Relaxed structures from a DFT study of these cases:
- a Ga vacancy with added H near the interface of amorphous Al2O3 on amorphous InGa3Zn2O8
- a Ga vacancy near the interface of amorphous Al2O3 on amorphous InGa3Zn2O8

They can include metastable forms and reference structures, such as a clean host or a free molecule. Learned potentials proposed many of the starting structures, and made any amorphous part.

A periodic cell (Al52Ga29In10O158Zn20, charge -3), relaxed in r2SCAN:
269
Lattice="11 0 0 0 11 0 0 0 25.3497" pbc="T T T"
Ga 8.367 3.901 0.224
O 7.875 9.347 0.235
O 0.291 9.888 0.29
In 2.504 3.886 0.437
Zn 7.602 0.311 0.714
Zn 3.605 0.669 0.695
O 5.623 7.18 0.768
Ga 9.592 9.06 0.946
Ga 5.536 5.217 0.958
Ga 3.427 7.33 1.015
O 3.68 5.458 1.145
O 8.946 5.462 1.138
O 5.78 3.166 1.207
O 1.509 7.712 1.197
In 10.983 6.169 1.263
O 8.986 2.807 1.587
O 2.992 2.282 1.688
Zn 10.931 2.845 1.722
O 3.297 10.102 1.748
O 0.357 0.962 1.769
Zn 1.448 9.697 1.918
O 9.003 10.532 2.132
O 6.29 0.314 2.154
O 0.794 4.452 2.326
O 9.881 7.771 2.349
Ga 6.048 2.054 2.611
O 6.011 5.487 2.79
Zn 8.303 6.376 2.773
O 3.925 7.817 2.778
O 7.266 7.987 3.093
Ga 10.3 0.337 3.192
Zn 8.716 3.603 3.293
Ga 5.622 7.275 3.295
Ga 2.837 1.993 3.475
Ga 3.848 9.851 3.48
In 7.31 10.003 3.49
O 0.402 9.801 3.62
O 1.021 6.724 3.849
O 7.31 2.366 3.917
O 4.675 2.482 3.872
Zn 4.822 4.526 3.926
Ga 10.742 8.033 3.987
O 2.828 0.322 4.141
Ga 1.327 4.817 4.075
O 10.03 1.868 4.239
O 8.731 5.197 4.267
Zn 2.856 7.136 4.402
O 5.44 9.796 4.391
O 1.778 2.959 4.562
O 3.16 5.203 4.647
O 8.747 10.649 4.904
O 5.161 7.243 5.127
O 3.011 8.927 5.072
Ga 8.348 1.478 5.227
Zn 1.613 10.302 5.2
Ga 5.527 2.395 5.585
O 5.957 4.209 5.592
O 10.051 7.941 5.646
Zn 10.749 2.934 5.83
O 0.596 4.729 5.819
Ga 4.711 8.889 6.015
O 6.707 1.102 6.133
In 7.859 4.982 6.208
Zn 4.876 5.862 6.375
O 8.812 2.841 6.454
In 2.469 3.876 6.585
O 4.081 2.443 6.737
Zn 10.875 6.339 6.716
In 9.189 9.515 6.734
O 0.558 10.248 6.746
O 4.63 10.499 7.011
O 7.132 9.135 7.162
O 0.987 2.433 7.345
O 9.32 5.598 7.424
O 6.419 6.043 7.536
O 1.48 7.108 7.487
Ga 6.414 10.795 7.517
O 3.715 5.126 7.701
Zn 1.543 0.573 7.808
O 4.332 8.114 7.807
Ga 0.872 8.731 7.935
O 8.841 0.246 8.032
Ga 4.501 1.966 8.463
In 8.1 2.264 8.45
O 10.116 8.822 8.568
O 6.196 1.251 8.715
Ga 3.957 9.848 8.704
Zn 3.076 6.773 8.774
In 6.316 7.791 8.812
O 3.231 0.771 8.916
Ga 5.536 4.859 8.902
O 2.108 9.615 8.912
O 7.207 4.049 9.001
Ga 0.408 2.803 9.127
Zn 8.891 5.265 9.264
O 9.687 3.239 9.484
O 0.341 0.944 9.573
O 1.714 3.951 9.613
O 5.675 9.806 9.564
O 4.576 3.341 9.665
Ga 9.703 10.964 9.697
O 4.975 6.332 9.852
O 7.997 7.149 9.866
O 10.497 6.207 10.059
Ga 9.715 7.873 10.249
Zn 1.94 0.069 10.404
O 8.303 1.006 10.523
Zn 6.354 0.385 10.625
O 2.285 7.19 10.654
Ga 3.099 3.366 10.778
O 10.354 9.728 10.908
In 1.09 5.478 11.146
O 3.199 9.953 11.344
O 2.457 1.776 11.492
In 9.207 2.642 11.592
Zn 4.446 6.165 11.771
Zn 7.904 6.437 11.819
O 0.129 3.512 11.917
O 3.105 4.788 11.874
O 5.347 1.319 12.027
Ga 2.482 8.425 12.015
O 8.372 4.551 12.071
O 9.284 7.787 12.155
O 6.162 6.976 12.332
Zn 3.724 0.387 12.549
Ga 10.212 9.267 12.697
O 10.3 1.177 12.818
Ga 1.089 1.695 12.789
O 0.581 5.731 13.232
O 3.82 7.769 13.158
O 0.931 8.485 13.158
Ga 6.089 2.24 13.411
Ga 5.718 8.361 13.391
O 1.971 0.177 13.504
O 7.981 2.234 13.528
Al 0.106 4.114 13.61
O 6.171 10.084 13.649
O 6.115 4.054 13.699
Al 7.995 4.197 13.76
O 1.261 2.906 14.128
O 9.65 10.082 14.239
Al 0.673 7.089 14.284
Ga 9.399 1.051 14.519
O 9.625 4.012 14.547
O 7.615 5.693 14.722
O 5.456 1.506 15.038
Al 5.805 5.402 14.961
O 4.08 5.667 14.968
Al 3.688 7.441 15.032
O 5.677 7.535 15.081
Al 1.909 10.488 15.114
O 10.22 7.336 15.234
O 3.235 9.307 15.19
Al 6.347 10.917 15.188
O 2.007 6.777 15.333
O 3.163 3.373 15.728
Al 9.861 9.057 15.689
O 7.977 0.421 15.773
Al 2.596 5.071 15.833
O 10.486 1.882 15.9
Al 1.502 2.533 15.881
Al 8.643 6.599 15.878
O 2.23 0.912 16.094
O 8.231 8.39 16.054
O 0.536 9.719 16.054
Al 4.72 2.765 16.176
O 0.795 4.265 16.223
Al 9.909 3.607 16.371
O 5.827 4.169 16.385
O 5.679 9.846 16.416
Al 6.519 8.195 16.632
Al 4.019 9.433 16.764
O 8.121 2.922 16.892
O 9.099 5.197 16.92
O 4.072 7.705 17.031
O 6.984 6.439 17.128
Al 7.347 4.519 17.265
Al 8.026 1.246 17.381
O 2.676 5.33 17.613
O 4.377 1.915 17.663
Al 1.084 9.629 17.799
O 2.885 10.202 17.757
Al 2.715 1.029 17.948
O 1.578 2.511 17.871
Al 2.91 6.985 18.142
Al 1.219 4.362 18.185
O 1.452 7.959 18.225
O 6.614 0.634 18.291
O 10.33 3.457 18.252
O 10.292 9.121 18.319
O 6.84 8.589 18.385
O 9.378 0.82 18.477
Al 10.961 1.818 18.587
O 0.905 0.207 18.662
O 0.184 5.742 18.652
Al 9.518 5.049 18.945
Al 7.335 6.916 18.868
O 7.565 4.766 19.04
Al 10.812 7.456 18.995
O 9.058 6.875 19.126
Al 5.215 1.572 19.199
Al 6.453 10.102 19.324
Al 9.508 10.281 19.4
O 3.478 0.957 19.707
O 4.823 9.384 19.715
O 3.53 6.838 19.783
O 1.952 4.254 20.038
O 6.05 6.481 20.04
O 6.016 2.949 20.119
O 7.995 10.009 20.236
O 0.5 1.901 20.32
Al 1.014 0.159 20.527
Al 6.257 4.739 20.455
O 5.839 0.506 20.613
Al 4.981 7.835 20.647
O 2.148 9.749 20.637
O 9.832 4.704 20.692
O 0.25 7.513 20.721
Al 3.818 10.479 20.685
Al 3.002 5.494 20.776
O 10.441 10.401 20.869
Al 1.393 3.061 21.219
O 4.445 4.64 21.384
Al 6.632 1.877 21.455
Al 0.115 5.821 21.521
Al 1.799 8.139 21.552
O 6.305 8.508 21.721
O 1.88 6.239 21.921
O 3.661 8.195 21.909
Al 7.663 9.524 21.908
O 8.312 2.337 21.985
O 7.253 4.891 22.017
Al 8.938 4.213 22.15
O 1.091 0.387 22.333
O 2.764 2.461 22.255
O 0.502 3.986 22.399
O 4.003 10.934 22.491
Al 10.691 10.171 22.642
Al 4.202 3.426 22.653
O 5.696 2.483 22.842
O 9.869 6.027 22.788
O 9.161 9.035 22.752
O 7.184 0.05 22.888
Al 2.572 0.841 23.06
O 0.887 8.815 23.066
Al 6.638 5.762 23.442
Al 8.493 1.32 23.457
O 5.061 6.374 23.503
Al 4.294 7.908 23.496
Al 5.457 10.789 23.538
Al 9.318 7.456 23.573
O 10.003 0.466 23.915
O 9.316 3.769 23.941
Al 0.083 3.972 24.07
O 7.648 7.087 24.07
O 5.44 9.142 24.201
O 4.091 3.495 24.424
O 2.162 0.571 24.722
O 2.961 8.017 24.654
Al 5.75 2.598 24.762
O 6.688 4.562 24.825
Al 1.131 8.379 24.799
O 5.15 0.875 24.89
O 7.571 1.901 24.864
O 0.967 5.167 25.004
O 10.337 7.692 25.013
O 0.551 2.599 25.095
Al 6.65 8.183 25.092
Al 0.446 0.75 25.249

A periodic cell (Al52Ga29In10O158Zn20, charge -2, net moment 1 μB), relaxed in r2SCAN:
269
Lattice="11 0 0 0 11 0 0 0 25.3497" pbc="T T T"
Ga 8.347 3.888 0.282
O 7.85 9.34 0.264
O 0.3 9.876 0.291
In 2.526 3.871 0.455
Zn 7.539 0.319 0.704
Zn 3.619 0.608 0.688
O 5.609 7.176 0.777
Ga 9.593 9.061 0.929
Ga 5.536 5.221 1.028
Ga 3.448 7.327 1.058
O 5.795 3.171 1.239
O 3.677 5.447 1.173
O 8.943 5.437 1.218
In 10.976 6.153 1.213
O 1.511 7.688 1.2
O 8.989 2.787 1.643
O 3.019 2.239 1.675
Zn 10.935 2.83 1.728
O 3.329 9.996 1.712
O 0.373 0.944 1.802
Zn 1.459 9.67 1.912
O 9.008 10.526 2.134
O 6.276 0.35 2.19
O 0.799 4.451 2.314
O 9.874 7.763 2.314
Ga 6.035 2.092 2.673
Zn 8.301 6.334 2.828
O 5.961 5.473 2.886
O 3.909 7.735 2.877
Ga 10.297 0.336 3.204
O 7.27 7.903 3.208
Zn 8.749 3.576 3.35
In 7.301 9.95 3.398
Ga 2.846 1.981 3.464
Ga 5.606 7.247 3.49
Ga 3.863 9.738 3.466
O 0.407 9.787 3.608
O 4.651 2.529 3.928
O 0.971 6.696 3.941
Ga 10.722 8.04 3.941
O 7.287 2.422 3.984
O 2.932 0.288 4.075
Zn 4.774 4.574 4.074
Ga 1.264 4.764 4.084
O 9.974 1.799 4.338
O 5.471 9.61 4.345
O 8.714 5.16 4.359
O 1.731 2.896 4.546
Zn 2.786 7.112 4.573
O 3.067 5.162 4.803
O 8.614 10.608 4.909
O 3.057 8.913 5.136
Zn 1.694 10.325 5.125
Ga 8.244 1.435 5.263
O 5.128 7.096 5.321
O 9.888 7.914 5.548
Ga 5.421 2.379 5.671
O 5.876 4.2 5.768
O 0.438 4.622 5.786
Zn 10.711 2.788 5.969
O 6.595 1.065 6.146
Ga 4.845 8.852 6.061
In 7.833 4.89 6.263
Zn 10.701 6.285 6.498
O 0.484 10.4 6.544
O 8.754 2.754 6.574
In 2.33 3.875 6.605
In 8.843 9.35 6.601
Zn 4.787 5.787 6.713
O 3.957 2.481 6.798
O 4.591 10.466 7.015
O 6.813 8.979 7.054
O 1.239 7.244 7.162
O 1.002 2.453 7.524
O 9.243 5.642 7.521
Ga 0.702 8.894 7.605
Ga 6.373 10.786 7.628
Zn 1.488 0.59 7.712
O 6.411 5.878 7.781
O 3.284 5.297 7.871
O 4.258 8.04 7.925
O 8.416 10.988 8.024
O 9.997 8.862 8.408
Ga 4.402 1.964 8.523
In 8.178 2.113 8.559
Zn 2.578 7.139 8.593
O 2.028 9.453 8.738
Ga 3.872 9.868 8.674
O 6.122 1.328 8.757
O 3.155 0.704 8.904
In 6.145 7.779 8.909
O 0.109 0.532 9.279
Ga 6.029 4.774 9.254
Zn 9.293 4.913 9.297
O 7.561 3.906 9.413
Ga 0.677 2.544 9.536
O 4.653 3.493 9.488
O 5.63 9.852 9.518
O 9.887 2.999 9.603
O 1.505 4.226 9.573
Ga 9.506 10.725 9.65
Ga 3.299 4.715 9.774
Ga 9.598 7.843 9.924
O 4.994 6.091 10.05
O 7.829 7.42 10.004
Zn 1.72 10.877 10.296
O 10.202 6.217 10.404
O 8.262 0.918 10.506
O 1.925 7.144 10.479
Zn 6.311 0.384 10.651
O 1.644 1.721 10.972
O 9.907 9.414 10.969
O 3.038 9.813 11.199
In 0.921 5.378 11.324
O 3.132 4.993 11.611
In 9.133 2.612 11.663
Zn 7.927 6.427 11.767
Ga 2.235 8.311 11.885
O 5.189 1.247 12.002
Zn 4.487 6.27 11.986
O 10.968 3.591 12.118
O 8.335 4.615 12.089
Zn 3.706 0.149 12.444
O 6.153 7.033 12.357
Ga 0.976 1.655 12.669
O 10.196 1.108 12.89
Ga 9.912 9.16 12.854
O 3.508 7.59 13.004
O 8.525 7.947 12.965
O 0.68 8.397 13.052
Ga 5.955 2.293 13.316
O 1.998 0.167 13.36
O 7.816 2.295 13.36
O 0.605 5.713 13.394
Ga 6.755 8.35 13.534
O 6.51 10.146 13.628
O 6.036 4.119 13.664
Al 7.945 4.169 13.751
Al 0.171 4.09 13.904
O 1.335 2.755 14.041
Al 0.696 7.135 14.375
O 9.746 10.066 14.457
O 9.543 3.861 14.585
Ga 9.551 0.965 14.658
O 7.647 5.676 14.739
Al 3.771 7.528 14.824
O 4.123 5.751 14.903
O 5.477 1.545 14.991
Al 5.836 5.45 14.953
O 5.783 7.592 14.989
O 3.382 9.38 15.037
Al 2.026 10.551 15.01
Al 6.458 0.005 15.142
O 2.099 6.914 15.354
O 10.311 7.348 15.429
O 3.224 3.462 15.657
O 8.039 0.553 15.794
Al 1.613 2.571 15.805
Al 2.625 5.162 15.767
O 0.8 4.318 15.85
Al 8.672 6.628 15.877
O 2.363 0.959 16.011
O 10.595 1.882 16.021
O 8.235 8.396 16.04
Al 9.967 9.059 15.972
O 0.742 9.729 15.978
Al 4.768 2.818 16.12
Al 9.899 3.611 16.381
O 5.867 4.213 16.359
O 5.787 9.909 16.354
Al 6.522 8.214 16.637
Al 4.13 9.488 16.642
O 9.134 5.227 16.923
O 8.157 2.975 16.981
O 4.205 7.778 17.001
O 6.992 6.46 17.132
Al 7.363 4.575 17.271
Al 8.041 1.3 17.422
O 4.457 2.003 17.631
O 2.659 5.369 17.558
Al 1.285 9.702 17.684
O 3.04 10.27 17.676
O 1.668 2.593 17.762
Al 2.826 1.098 17.882
O 10.271 9.185 18.026
Al 2.993 7.037 18.07
O 10.463 3.533 18.195
O 1.529 8.04 18.169
O 6.642 0.666 18.305
Al 1.304 4.383 18.303
O 9.432 0.851 18.443
Al 0.032 1.828 18.432
O 6.866 8.621 18.382
O 0.998 0.231 18.552
O 0.261 5.809 18.627
Al 9.569 5.125 18.872
Al 7.374 6.949 18.865
Al 10.877 7.535 18.851
O 7.626 4.848 19.041
O 9.124 6.965 19.035
Al 5.273 1.641 19.186
Al 6.479 10.125 19.322
Al 9.541 10.288 19.307
O 3.536 1.03 19.654
O 3.56 6.839 19.733
O 4.855 9.42 19.727
O 6.088 3.002 20.119
O 1.967 4.239 20.055
O 6.102 6.519 20.064
O 0.554 1.911 20.185
O 8.045 10.048 20.203
Al 1.068 0.189 20.441
Al 6.353 4.783 20.483
O 5.855 0.557 20.623
O 9.891 4.813 20.613
O 0.275 7.7 20.589
Al 5.008 7.865 20.647
O 2.239 9.817 20.603
Al 3.903 10.582 20.663
Al 3.014 5.516 20.759
O 10.517 10.373 20.752
Al 1.314 3.052 21.228
Al 0.036 6.062 21.338
O 4.446 4.668 21.395
Al 6.675 1.93 21.471
Al 1.841 8.215 21.5
O 6.324 8.573 21.707
O 1.788 6.251 21.812
O 3.666 8.141 21.906
Al 7.694 9.567 21.881
O 8.37 2.341 22.008
O 7.364 4.888 22.026
Al 9.135 4.218 22.157
O 1.094 0.435 22.257
O 2.721 2.523 22.276
O 0.202 3.713 22.399
O 4.014 10.981 22.483
Al 10.725 10.196 22.57
Al 4.202 3.449 22.658
O 9.916 6.109 22.701
O 9.196 9.064 22.707
O 5.71 2.516 22.846
O 7.204 0.06 22.893
Al 2.559 0.869 23.041
O 0.925 8.848 23.031
Al 8.512 1.307 23.465
Al 6.704 5.728 23.456
O 5.136 6.379 23.482
Al 9.331 7.487 23.545
Al 4.303 7.878 23.501
Al 5.469 10.786 23.532
O 10.033 0.455 23.893
O 9.297 3.895 24.031
Al 0.066 3.903 24.105
O 7.685 7.088 24.08
O 5.434 9.136 24.194
O 4.095 3.483 24.433
O 2.163 0.55 24.7
O 2.967 7.972 24.656
Al 5.758 2.615 24.777
Al 1.152 8.375 24.777
O 5.188 0.867 24.902
O 7.598 1.912 24.873
O 6.681 4.564 24.869
O 0.989 5.119 24.97
O 10.357 7.692 24.982
O 0.538 2.557 25.139
Al 6.639 8.161 25.082
Al 0.453 0.723 25.258

A periodic cell (Al52Ga29In10O158Zn20, charge -1), relaxed in r2SCAN:
269
Lattice="11 0 0 0 11 0 0 0 25.3497" pbc="T T T"
Ga 8.375 3.87 0.205
O 7.861 9.35 0.241
O 0.305 9.888 0.271
In 2.531 3.89 0.422
Zn 7.564 0.333 0.669
Zn 3.627 0.626 0.668
O 5.639 7.168 0.768
Ga 9.602 9.068 0.896
Ga 5.55 5.218 0.996
Ga 3.451 7.328 1.042
O 8.944 5.434 1.122
O 5.8 3.174 1.22
O 3.691 5.453 1.159
In 10.966 6.171 1.194
O 1.515 7.698 1.195
O 3.013 2.258 1.649
O 8.999 2.766 1.57
O 0.386 0.981 1.749
Zn 10.941 2.863 1.652
O 3.322 10.027 1.7
Zn 1.459 9.664 1.891
O 6.284 0.335 2.138
O 9.01 10.532 2.101
O 0.775 4.473 2.282
O 9.847 7.765 2.292
Ga 5.999 2.062 2.635
Zn 8.285 6.317 2.745
O 3.937 7.766 2.849
O 5.968 5.459 2.862
Ga 10.309 0.351 3.128
O 7.261 7.896 3.213
Zn 8.72 3.489 3.292
Ga 2.795 1.972 3.427
Ga 3.848 9.777 3.444
In 7.31 9.943 3.354
Ga 5.607 7.214 3.461
O 0.382 9.798 3.573
O 4.612 2.497 3.887
O 0.954 6.741 3.921
Ga 10.679 8.057 3.93
O 7.225 2.376 3.985
Zn 4.728 4.528 3.968
Ga 1.231 4.818 4.038
O 2.864 0.291 4.074
O 9.901 1.784 4.245
O 8.708 5.109 4.237
O 5.463 9.753 4.33
O 1.685 2.912 4.5
Zn 2.79 7.13 4.5
O 3.05 5.182 4.646
O 8.573 10.581 4.914
O 3.066 8.916 5.109
Zn 1.643 10.277 5.116
Ga 8.187 1.382 5.266
O 5.155 7.168 5.321
Ga 5.423 2.362 5.612
O 9.897 7.933 5.56
Zn 10.692 2.79 5.749
O 5.842 4.205 5.692
O 0.402 4.643 5.739
Ga 4.9 8.944 5.958
In 7.794 4.822 6.111
O 6.539 1.035 6.195
O 8.714 2.75 6.496
In 2.323 3.841 6.5
Zn 10.657 6.281 6.516
Zn 4.736 5.781 6.614
In 8.843 9.364 6.625
O 0.472 10.348 6.569
O 3.95 2.433 6.736
O 6.795 8.978 7.06
O 4.508 10.282 7.178
O 0.921 2.335 7.284
O 9.069 5.692 7.382
O 1.163 7.158 7.358
Zn 1.64 0.506 7.645
O 3.276 5.199 7.673
Ga 0.697 8.845 7.678
Ga 6.298 10.739 7.726
O 6.132 5.859 7.925
O 8.427 0.055 8.023
Ga 4.383 2.012 8.47
In 8.013 2.194 8.486
O 4.139 7.923 8.513
O 9.967 8.932 8.458
Zn 2.576 6.722 8.68
O 6.06 1.339 8.772
O 1.902 9.643 8.768
O 3.149 0.774 8.919
In 6.179 7.758 8.919
Ga 3.816 9.719 8.947
Ga 0.331 2.623 9.041
Zn 8.917 5.134 9.219
O 9.673 3.178 9.449
O 7.298 3.93 9.364
Ga 5.69 4.763 9.374
O 0.114 0.785 9.518
O 5.763 9.873 9.549
Ga 9.511 10.782 9.607
O 4.418 3.406 9.684
O 1.504 3.841 9.675
O 7.94 7.16 9.807
Ga 9.62 7.854 9.997
O 10.333 6.197 10.162
Zn 1.769 0.056 10.276
O 8.26 0.98 10.487
O 2.131 6.975 10.636
Zn 6.349 0.387 10.679
O 5.57 6.039 10.72
Ga 2.916 3.284 10.774
O 9.863 9.474 10.937
O 3.111 9.855 11.065
In 0.847 5.306 11.262
O 2.342 1.647 11.411
Zn 7.43 6.113 11.489
In 9.157 2.575 11.576
Zn 3.95 6.095 11.758
Ga 2.296 8.384 11.87
O 2.817 4.596 11.987
O 5.32 1.24 12.085
O 10.996 3.366 12.135
O 8.337 4.531 12.058
Zn 3.673 0.288 12.378
O 7.541 7.896 12.357
O 10.323 0.722 12.716
Ga 1.015 1.543 12.746
Ga 10.154 9.67 12.81
O 3.658 7.649 12.865
O 0.721 8.489 13.014
O 8.843 8.11 13.127
O 0.426 5.71 13.317
O 2.024 0.023 13.404
Ga 6.157 2.131 13.45
O 8.071 2.15 13.511
O 6.188 3.975 13.731
Al 8.038 4.191 13.758
Al 0.203 4.065 13.918
O 6.692 10.317 13.857
O 1.302 2.677 14.091
Ga 7.138 8.593 14.084
Al 0.621 7.147 14.292
O 9.578 3.929 14.611
Al 3.812 7.513 14.632
O 9.725 10.146 14.573
Ga 9.396 1.018 14.683
O 7.64 5.716 14.694
O 4.17 5.736 14.844
O 5.763 7.611 14.943
Al 5.859 5.351 14.954
O 5.521 1.558 15.121
O 3.393 9.29 15.092
Al 2.061 10.49 15.066
O 2.112 6.877 15.161
Al 6.453 0.047 15.405
O 10.287 7.375 15.456
O 3.24 3.46 15.652
Al 2.644 5.174 15.713
Al 1.636 2.558 15.83
O 0.843 4.321 15.831
Al 8.656 6.606 15.892
O 8.093 8.381 15.891
O 8.048 0.522 15.984
O 2.373 0.936 16.032
O 10.53 1.895 15.981
Al 9.99 9.085 16.008
O 0.765 9.685 16.01
Al 4.76 2.826 16.183
Al 9.89 3.601 16.399
O 5.862 4.222 16.408
O 5.745 9.869 16.477
Al 6.353 8.11 16.743
Al 4.099 9.415 16.695
O 9.127 5.213 16.93
O 8.146 2.978 17.016
O 7.022 6.44 17.156
O 4.357 7.745 17.153
Al 7.366 4.564 17.322
Al 8.061 1.33 17.545
O 2.687 5.394 17.509
O 4.428 1.998 17.676
Al 1.27 9.672 17.723
O 3.013 10.232 17.695
O 1.667 2.585 17.766
Al 2.813 1.062 17.902
O 10.261 9.165 18.028
Al 3.041 7.019 18.113
O 10.462 3.512 18.197
O 1.551 8.006 18.191
O 6.63 0.667 18.343
Al 1.347 4.39 18.268
O 6.93 8.59 18.411
O 9.455 0.873 18.534
Al 0.044 1.835 18.497
O 0.995 0.227 18.567
O 0.271 5.766 18.589
Al 9.595 5.091 18.906
Al 7.413 6.921 18.913
Al 10.912 7.469 18.911
O 7.631 4.838 19.079
O 9.157 6.93 19.063
Al 5.245 1.611 19.219
Al 6.491 10.101 19.331
Al 9.557 10.276 19.327
O 3.51 0.984 19.676
O 4.868 9.396 19.709
O 3.58 6.83 19.769
O 2.03 4.262 20.021
O 6.077 2.973 20.12
O 6.101 6.505 20.065
O 0.595 1.914 20.227
O 8.059 10.066 20.215
Al 1.098 0.171 20.457
Al 6.3 4.762 20.488
O 5.835 0.525 20.641
O 9.895 4.743 20.644
O 0.321 7.551 20.642
O 2.235 9.774 20.598
Al 5.033 7.86 20.655
Al 3.904 10.527 20.677
Al 3.057 5.518 20.794
O 10.553 10.329 20.753
Al 1.43 3.06 21.201
O 4.488 4.649 21.39
Al 6.673 1.89 21.467
Al 0.145 5.872 21.482
Al 1.857 8.171 21.517
O 6.358 8.565 21.695
O 1.897 6.253 21.898
O 3.7 8.184 21.903
Al 7.713 9.573 21.888
O 8.362 2.354 21.964
O 7.308 4.903 22.025
Al 9.004 4.242 22.125
O 2.796 2.471 22.239
O 1.114 0.416 22.265
O 0.504 3.972 22.361
O 4.028 10.944 22.489
Al 10.744 10.178 22.573
Al 4.234 3.429 22.654
O 9.894 6.056 22.734
O 9.212 9.059 22.708
O 5.73 2.5 22.843
O 7.224 0.08 22.879
Al 2.588 0.843 23.033
O 0.939 8.835 23.03
Al 8.542 1.347 23.441
Al 6.674 5.755 23.455
O 5.104 6.386 23.483
Al 9.335 7.475 23.531
Al 4.306 7.902 23.502
Al 5.489 10.791 23.527
O 10.047 0.471 23.872
O 9.348 3.793 23.927
Al 0.117 3.96 24.04
O 7.68 7.096 24.059
O 5.454 9.142 24.188
O 4.111 3.492 24.42
O 2.18 0.549 24.69
O 2.979 7.999 24.661
O 7.605 1.931 24.843
Al 5.77 2.615 24.763
O 6.696 4.558 24.833
Al 1.161 8.381 24.772
O 5.2 0.873 24.892
O 0.994 5.161 24.969
O 10.362 7.7 24.967
O 0.579 2.589 25.064
Al 6.654 8.17 25.076
Al 0.47 0.743 25.218
